Relaxed surfaces of ZnAu7 (I4/mmm)

Miller indices refer to the conventional cell with roughly a = 4.1 Å, c = 16.4 Å. A slab's termination, or an adsorbate's site, needn't be the most stable one. Unless it was free, the lattice is the bulk crystal's, which may come from another functional.

A (114) slab (28 Au and 4 Zn atoms), relaxed in r2SCAN:
32
Lattice="5.7521 0 0 2.876 10.0759 0 0 0 21.3868" pbc="T T F"
Au 2.889 0.024 7.109
Au 1.431 2.5 7.116
Au 4.345 2.502 7.115
Au 5.759 5.061 7.105
Au 7.188 7.669 7.149
Zn 5.764 0.05 7.24
Au 2.883 5.08 7.157
Au 4.328 7.677 7.153
Au 1.45 0.819 9.51
Au 4.318 0.822 9.509
Au 2.881 3.368 9.51
Au 5.756 3.431 9.529
Au 4.311 5.993 9.53
Au 7.199 5.993 9.533
Zn 5.757 8.465 9.486
Au 2.879 8.436 9.555
Au 5.749 6.79 11.832
Au 5.748 1.72 11.858
Au 2.871 1.783 11.877
Au 1.434 4.329 11.878
Au 4.302 4.331 11.876
Zn 2.871 6.761 11.901
Au 4.317 9.233 11.856
Au 7.181 9.233 11.853
Zn 5.74 5.101 14.146
Au 2.869 0.07 14.23
Au 4.3 7.549 14.234
Au 7.192 7.558 14.237
Au 5.745 0.09 14.282
Au 1.407 2.648 14.272
Au 4.321 2.65 14.27
Au 2.863 5.126 14.278

A (114) slab with H added as an adsorbate (56 Au, 1 H and 8 Zn atoms), relaxed in r2SCAN with the first 32 atoms held:
65
Lattice="2.876 10.0759 0 -11.5041 0 0 0 0 21.3868" pbc="T T F"
Au -8.615 0.024 5.859
Au -2.863 0.024 5.859
Au -10.073 2.5 5.866
Au -7.16 2.502 5.865
Au -4.321 2.5 5.866
Au -1.407 2.502 5.865
Au -8.621 5.08 5.907
Au -5.745 5.061 5.855
Au -2.869 5.08 5.907
Au 0.007 5.061 5.855
Au -7.176 7.677 5.903
Au -4.316 7.669 5.899
Au -1.424 7.677 5.903
Au 1.436 7.669 5.899
Zn -5.74 0.05 5.99
Zn 0.012 0.05 5.99
Zn -5.747 8.465 8.236
Zn 0.005 8.465 8.236
Au -10.054 0.819 8.26
Au -7.186 0.822 8.259
Au -4.302 0.819 8.26
Au -1.434 0.822 8.259
Au -8.624 3.368 8.26
Au -5.748 3.431 8.279
Au -2.871 3.368 8.26
Au 0.004 3.431 8.279
Au -7.193 5.993 8.28
Au -4.305 5.993 8.283
Au -1.441 5.993 8.28
Au 1.447 5.993 8.283
Au -8.625 8.436 8.305
Au -2.873 8.436 8.305
Au 0.022 1.736 10.602
Au -8.603 1.787 10.623
Au -5.729 1.752 10.592
Au -2.86 1.798 10.618
Au -10.048 4.347 10.615
Au -7.179 4.347 10.614
Au -1.429 4.354 10.649
Zn -8.612 6.771 10.645
Au -5.725 6.802 10.593
Zn -2.859 6.767 10.552
Au -0.011 6.806 10.593
Au -7.157 9.243 10.589
Au -4.283 9.221 10.644
Au -1.429 9.236 10.631
Au 1.442 9.246 10.594
Au -4.271 4.377 10.666
Zn -5.804 5.113 12.903
Zn 0.071 5.101 12.907
Au -8.6 0.08 12.973
Au -2.853 0.098 12.974
Au 0.022 0.105 13.013
Au -5.727 0.168 13.011
Au -10.053 2.649 13.011
Au -1.391 2.641 13.016
Au -7.152 2.682 13.017
Au -4.305 2.702 13.019
Au -8.626 5.137 13.04
Au -7.207 7.581 12.983
Au 1.475 7.574 12.977
Au -2.771 5.102 13.114
Au -4.386 7.522 13.065
Au -1.363 7.605 13.053
H -2.869 6.834 13.895

A (114) slab with H added as an adsorbate (56 Au, 1 H and 8 Zn atoms), relaxed in r2SCAN with the first 32 atoms held:
65
Lattice="2.876 10.0759 0 -11.5041 0 0 0 0 21.3868" pbc="T T F"
Au -8.615 0.024 5.859
Au -2.863 0.024 5.859
Au -10.073 2.5 5.866
Au -7.16 2.502 5.865
Au -4.321 2.5 5.866
Au -1.407 2.502 5.865
Au -8.621 5.08 5.907
Au -5.745 5.061 5.855
Au -2.869 5.08 5.907
Au 0.007 5.061 5.855
Au -7.176 7.677 5.903
Au -4.316 7.669 5.899
Au -1.424 7.677 5.903
Au 1.436 7.669 5.899
Zn -5.74 0.05 5.99
Zn 0.012 0.05 5.99
Zn -5.747 8.465 8.236
Zn 0.005 8.465 8.236
Au -10.054 0.819 8.26
Au -7.186 0.822 8.259
Au -4.302 0.819 8.26
Au -1.434 0.822 8.259
Au -8.624 3.368 8.26
Au -5.748 3.431 8.279
Au -2.871 3.368 8.26
Au 0.004 3.431 8.279
Au -7.193 5.993 8.28
Au -4.305 5.993 8.283
Au -1.441 5.993 8.28
Au 1.447 5.993 8.283
Au -8.625 8.436 8.305
Au -2.873 8.436 8.305
Au -5.744 1.707 10.618
Au 0.015 1.724 10.603
Au -8.616 1.8 10.623
Au -2.869 1.783 10.623
Au -4.308 4.324 10.617
Au -1.432 4.318 10.624
Au -10.052 4.354 10.624
Au -7.188 4.359 10.623
Zn -8.626 6.76 10.638
Au -5.704 6.8 10.592
Zn -2.864 6.757 10.619
Au -0.034 6.791 10.593
Au -7.173 9.228 10.594
Au -4.308 9.238 10.614
Au -1.431 9.229 10.611
Au 1.431 9.229 10.593
Zn -5.758 5.126 12.919
Zn 0.013 5.121 12.915
Au -8.645 0.103 12.956
Au -2.855 0.087 12.961
Au 0.003 0.088 13.013
Au -10.089 2.664 13.013
Au -7.158 2.68 13.011
Au -4.33 2.66 13.015
Au -1.411 2.655 13.019
Au -2.878 5.119 13.001
Au -7.221 7.548 12.973
Au 1.471 7.545 12.978
Au -5.757 0.166 13.112
Au -8.628 5.112 13.061
Au -4.392 7.524 13.062
Au -1.362 7.522 13.056
H -2.867 8.455 13.704

A (114) slab with H added as an adsorbate (56 Au, 1 H and 8 Zn atoms), relaxed in r2SCAN with the first 32 atoms held:
65
Lattice="2.876 10.0759 0 -11.5041 0 0 0 0 21.3868" pbc="T T F"
Au -8.615 0.024 5.859
Au -2.863 0.024 5.859
Au -10.073 2.5 5.866
Au -7.16 2.502 5.865
Au -4.321 2.5 5.866
Au -1.407 2.502 5.865
Au -8.621 5.08 5.907
Au -5.745 5.061 5.855
Au -2.869 5.08 5.907
Au 0.007 5.061 5.855
Au -7.176 7.677 5.903
Au -4.316 7.669 5.899
Au -1.424 7.677 5.903
Au 1.436 7.669 5.899
Zn -5.74 0.05 5.99
Zn 0.012 0.05 5.99
Zn -5.747 8.465 8.236
Zn 0.005 8.465 8.236
Au -10.054 0.819 8.26
Au -7.186 0.822 8.259
Au -4.302 0.819 8.26
Au -1.434 0.822 8.259
Au -8.624 3.368 8.26
Au -5.748 3.431 8.279
Au -2.871 3.368 8.26
Au 0.004 3.431 8.279
Au -7.193 5.993 8.28
Au -4.305 5.993 8.283
Au -1.441 5.993 8.28
Au 1.447 5.993 8.283
Au -8.625 8.436 8.305
Au -2.873 8.436 8.305
Au -5.732 1.738 10.598
Au 0.022 1.744 10.609
Au -7.187 4.341 10.619
Au -4.293 4.341 10.622
Zn -8.61 6.768 10.635
Au -5.733 6.795 10.579
Zn -2.865 6.763 10.646
Au 0.009 6.827 10.55
Au -7.158 9.245 10.589
Au -4.302 9.25 10.594
Au -1.42 9.262 10.593
Au 1.442 9.266 10.599
Au -8.639 1.814 10.662
Au -2.823 1.826 10.663
Au -10.062 4.34 10.655
Au -1.411 4.341 10.651
Zn -0.001 5.255 12.847
Zn -5.734 5.109 12.919
Au -11.48 0.018 12.989
Au -8.588 0.059 12.973
Au -5.732 0.104 13.025
Au -2.869 0.074 12.984
Au -7.138 2.671 13.013
Au -4.31 2.662 13.017
Au -8.605 5.139 13.029
Au -2.872 5.158 13.024
Au -7.166 7.55 12.979
Au -4.291 7.577 12.989
Au -1.441 7.597 12.989
Au 1.459 7.561 12.979
Au -10.009 2.592 13.125
Au -1.443 2.622 13.133
H 0.033 3.003 14.052

A (114) slab with O added as an adsorbate (56 Au, 1 O and 8 Zn atoms), relaxed in r2SCAN with the first 32 atoms held:
65
Lattice="2.876 10.0759 0 -11.5041 0 0 0 0 21.3868" pbc="T T F"
Au -8.615 0.024 5.859
Au -2.863 0.024 5.859
Au -10.073 2.5 5.866
Au -7.16 2.502 5.865
Au -4.321 2.5 5.866
Au -1.407 2.502 5.865
Au -8.621 5.08 5.907
Au -5.745 5.061 5.855
Au -2.869 5.08 5.907
Au 0.007 5.061 5.855
Au -7.176 7.677 5.903
Au -4.316 7.669 5.899
Au -1.424 7.677 5.903
Au 1.436 7.669 5.899
Zn -5.74 0.05 5.99
Zn 0.012 0.05 5.99
Zn -5.747 8.465 8.236
Zn 0.005 8.465 8.236
Au -10.054 0.819 8.26
Au -7.186 0.822 8.259
Au -4.302 0.819 8.26
Au -1.434 0.822 8.259
Au -8.624 3.368 8.26
Au -5.748 3.431 8.279
Au -2.871 3.368 8.26
Au 0.004 3.431 8.279
Au -7.193 5.993 8.28
Au -4.305 5.993 8.283
Au -1.441 5.993 8.28
Au 1.447 5.993 8.283
Au -8.625 8.436 8.305
Au -2.873 8.436 8.305
Au 0.032 1.724 10.596
Au -8.599 1.813 10.607
Au -5.738 1.762 10.589
Au -2.842 1.773 10.601
Au -10.053 4.325 10.618
Au -1.45 4.33 10.65
Zn -8.622 6.732 10.599
Zn -2.896 6.724 10.636
Au -5.695 6.782 10.644
Au 0.003 6.787 10.563
Au -7.125 9.244 10.567
Au -4.278 9.228 10.621
Au 1.476 9.217 10.612
Au -1.393 9.253 10.571
Au -4.285 4.346 10.687
Au -7.151 4.372 10.662
Zn 0.005 5.015 12.922
Au -7.354 7.58 12.862
Au -1.495 7.596 12.9
Au -2.844 0.009 12.985
Au -8.656 0.146 12.974
Au -5.754 0.123 13.016
Au 0.009 0.066 13.028
Au -4.27 2.52 12.966
Au -1.386 2.525 13.029
Au -10.066 2.628 13.033
Au -7.151 2.649 13.034
Au 1.334 7.486 13.017
Zn -6.009 5.016 13.115
Au -2.646 5.003 13.13
Au -8.696 5.104 13.071
Au -4.33 7.81 13.081
O -4.512 5.823 13.877

A (114) slab with O added as an adsorbate (56 Au, 1 O and 8 Zn atoms), relaxed in r2SCAN with the first 32 atoms held:
65
Lattice="2.876 10.0759 0 -11.5041 0 0 0 0 21.3868" pbc="T T F"
Au -8.615 0.024 5.859
Au -2.863 0.024 5.859
Au -10.073 2.5 5.866
Au -7.16 2.502 5.865
Au -4.321 2.5 5.866
Au -1.407 2.502 5.865
Au -8.621 5.08 5.907
Au -5.745 5.061 5.855
Au -2.869 5.08 5.907
Au 0.007 5.061 5.855
Au -7.176 7.677 5.903
Au -4.316 7.669 5.899
Au -1.424 7.677 5.903
Au 1.436 7.669 5.899
Zn -5.74 0.05 5.99
Zn 0.012 0.05 5.99
Zn -5.747 8.465 8.236
Zn 0.005 8.465 8.236
Au -10.054 0.819 8.26
Au -7.186 0.822 8.259
Au -4.302 0.819 8.26
Au -1.434 0.822 8.259
Au -8.624 3.368 8.26
Au -5.748 3.431 8.279
Au -2.871 3.368 8.26
Au 0.004 3.431 8.279
Au -7.193 5.993 8.28
Au -4.305 5.993 8.283
Au -1.441 5.993 8.28
Au 1.447 5.993 8.283
Au -8.625 8.436 8.305
Au -2.873 8.436 8.305
Au -5.741 1.722 10.601
Au 0.01 1.748 10.586
Au -8.622 1.803 10.614
Au -2.863 1.794 10.606
Au -7.186 4.324 10.601
Au -4.306 4.328 10.597
Au -5.749 6.785 10.567
Au 0.004 6.826 10.604
Au -7.162 9.244 10.577
Au -4.328 9.234 10.576
Au -1.443 9.209 10.622
Au 1.44 9.227 10.618
Au -10.067 4.401 10.69
Au -1.432 4.403 10.696
Zn -8.674 6.777 10.702
Zn -2.81 6.779 10.724
Au -2.885 0.107 12.948
Zn -5.753 5.126 12.934
Au -8.624 0.106 12.978
Au -5.777 0.11 13.033
Au 0.024 0.098 12.999
Au -10.043 2.599 13.014
Au -7.149 2.625 13.031
Au -4.345 2.633 13.024
Au -1.462 2.61 13.013
Au -8.474 5.115 13.018
Au -3.044 5.143 13.012
Au -7.136 7.604 12.979
Au -4.373 7.624 12.996
Zn 0.016 4.75 13.11
Au 1.635 7.665 13.119
Au -1.641 7.707 13.173
O -0.014 6.465 13.813
